Relaxed crystal structures

Mg2CrWO6 (P1), relaxed in r2SCAN+U:
{"group": "P1", "cell": {"a": 5.072, "b": 5.123, "c": 5.424, "alpha": 62.14, "beta": 62.71, "gamma": 60.4}, "sites": [["Mg", "1a", 0, 0, 0], ["Mg", "1a", 0.4967, 0.5067, 0.5056], ["Cr", "1a", 0.7886, 0.8001, 0.623], ["W", "1a", 0.2874, 0.3006, 0.1241], ["O", "1a", 0.0689, 0.4156, 0.8451], ["O", "1a", 0.1731, 0.9177, 0.3384], ["O", "1a", 0.4036, 0.6849, 0.8377], ["O", "1a", 0.5516, 0.1864, 0.3415], ["O", "1a", 0.6727, 0.0846, 0.8344], ["O", "1a", 0.9048, 0.5843, 0.333]]}

Sr2MgCrO6 (Fm-3m), relaxed in r2SCAN+U:
{"group": "Fm-3m", "cell": {"a": 7.715}, "sites": [["Sr", "8c", 0.25, 0.25, 0.25], ["Cr", "4a", 0, 0, 0], ["Mg", "4b", 0.5, 0.5, 0.5], ["O", "24e", 0.2364, 0, 0]]}

Ca2MgCrO6 (P21/c), relaxed in r2SCAN+U:
{"group": "P2_1/n", "cell": {"a": 5.293, "b": 5.41, "c": 7.515, "beta": 90.19}, "sites": [["Ca", "4e", 0.9898, 0.0486, 0.2492], ["Cr", "2b", 0.5, 0, 0], ["Mg", "2c", 0.5, 0, 0.5], ["O", "4e", 0.0752, 0.482, 0.2647], ["O", "4e", 0.6923, 0.277, 0.0412], ["O", "4e", 0.223, 0.1946, 0.9618]]}

Sr2CaCrO6 (P21/c), relaxed in r2SCAN+U:
{"group": "P2_1/n", "cell": {"a": 5.669, "b": 5.706, "c": 8.017, "beta": 90.49}, "sites": [["Sr", "4e", 0.9929, 0.0357, 0.2506], ["Cr", "2b", 0.5, 0, 0], ["Ca", "2c", 0.5, 0, 0.5], ["O", "4e", 0.0668, 0.485, 0.2778], ["O", "4e", 0.6868, 0.2588, 0.0373], ["O", "4e", 0.2443, 0.19, 0.9658]]}

Ba2CaCrO6 (Fm-3m), relaxed in r2SCANh:
{"group": "Fm-3m", "cell": {"a": 8.184}, "sites": [["Ba", "8c", 0.25, 0.25, 0.25], ["Cr", "4a", 0, 0, 0], ["Ca", "4b", 0.5, 0.5, 0.5], ["O", "24e", 0.2226, 0, 0]]}

Ba2MgCrO6 (Fm-3m), relaxed in r2SCAN+U:
{"group": "Fm-3m", "cell": {"a": 7.934}, "sites": [["Ba", "8c", 0.25, 0.25, 0.25], ["Cr", "4a", 0, 0, 0], ["Mg", "4b", 0.5, 0.5, 0.5], ["O", "24e", 0.2327, 0, 0]]}

Ba2CdCrO6 (Fm-3m), relaxed in r2SCAN+U:
{"group": "Fm-3m", "cell": {"a": 8.168}, "sites": [["Ba", "8c", 0.25, 0.25, 0.25], ["Cr", "4a", 0, 0, 0], ["Cd", "4b", 0.5, 0.5, 0.5], ["O", "24e", 0.2244, 0, 0]]}

Sr2GaCrO6 (Fm-3m), relaxed in r2SCAN+U:
{"group": "Fm-3m", "cell": {"a": 7.667}, "sites": [["Sr", "8c", 0.25, 0.25, 0.25], ["Cr", "4a", 0, 0, 0], ["Ga", "4b", 0.5, 0.5, 0.5], ["O", "24e", 0.2436, 0, 0]]}

Ba2CaCrO6 (Cmc21), relaxed in r2SCAN+U:
{"group": "Cmc2_1", "cell": {"a": 10.035, "b": 12.71, "c": 6.115}, "sites": [["Ba", "8b", 0.2914, 0.1, 0.75], ["Ca", "4a", 0, 0.0595, 0.2688], ["Cr", "4a", 0.5, 0.1851, 0.1954], ["O", "8b", 0.1504, 0.0072, 0.0111], ["O", "4a", 0.5, 0.0618, 0.1053], ["O", "4a", 0.5, 0.1899, 0.4633], ["O", "8b", 0.3675, 0.2426, 0.0927]]}

Ba2CaCrO6 (P21/m), relaxed in r2SCAN+U:
{"group": "P2_1/m", "cell": {"a": 7.095, "b": 6.014, "c": 7.923, "beta": 90.63}, "sites": [["Ba", "2e", 0.0119, 0.25, 0.1192], ["Ba", "2e", 0.7089, 0.25, 0.6627], ["Ca", "2e", 0.5234, 0.25, 0.0856], ["Cr", "2e", 0.2241, 0.25, 0.6356], ["O", "2e", 0.0609, 0.25, 0.7797], ["O", "2e", 0.1194, 0.25, 0.4497], ["O", "4f", 0.2897, 0.5071, 0.0779], ["O", "4f", 0.355, 0.0247, 0.6565]]}

Ba2CaCrO6 (Ima2), relaxed in r2SCAN+U:
{"group": "Ima2", "cell": {"a": 15.587, "b": 6.421, "c": 6.495}, "sites": [["Ba", "8c", 0.1073, 0.009, 0], ["Ca", "4a", 0, 0, 0.4846], ["Cr", "4b", 0.25, 0.5254, 0.041], ["O", "4b", 0.25, 0.101, 0.7593], ["O", "4b", 0.25, 0.7254, 0.5941], ["O", "8c", 0.0045, 0.7482, 0.2341], ["O", "8c", 0.1599, 0.0343, 0.4209]]}
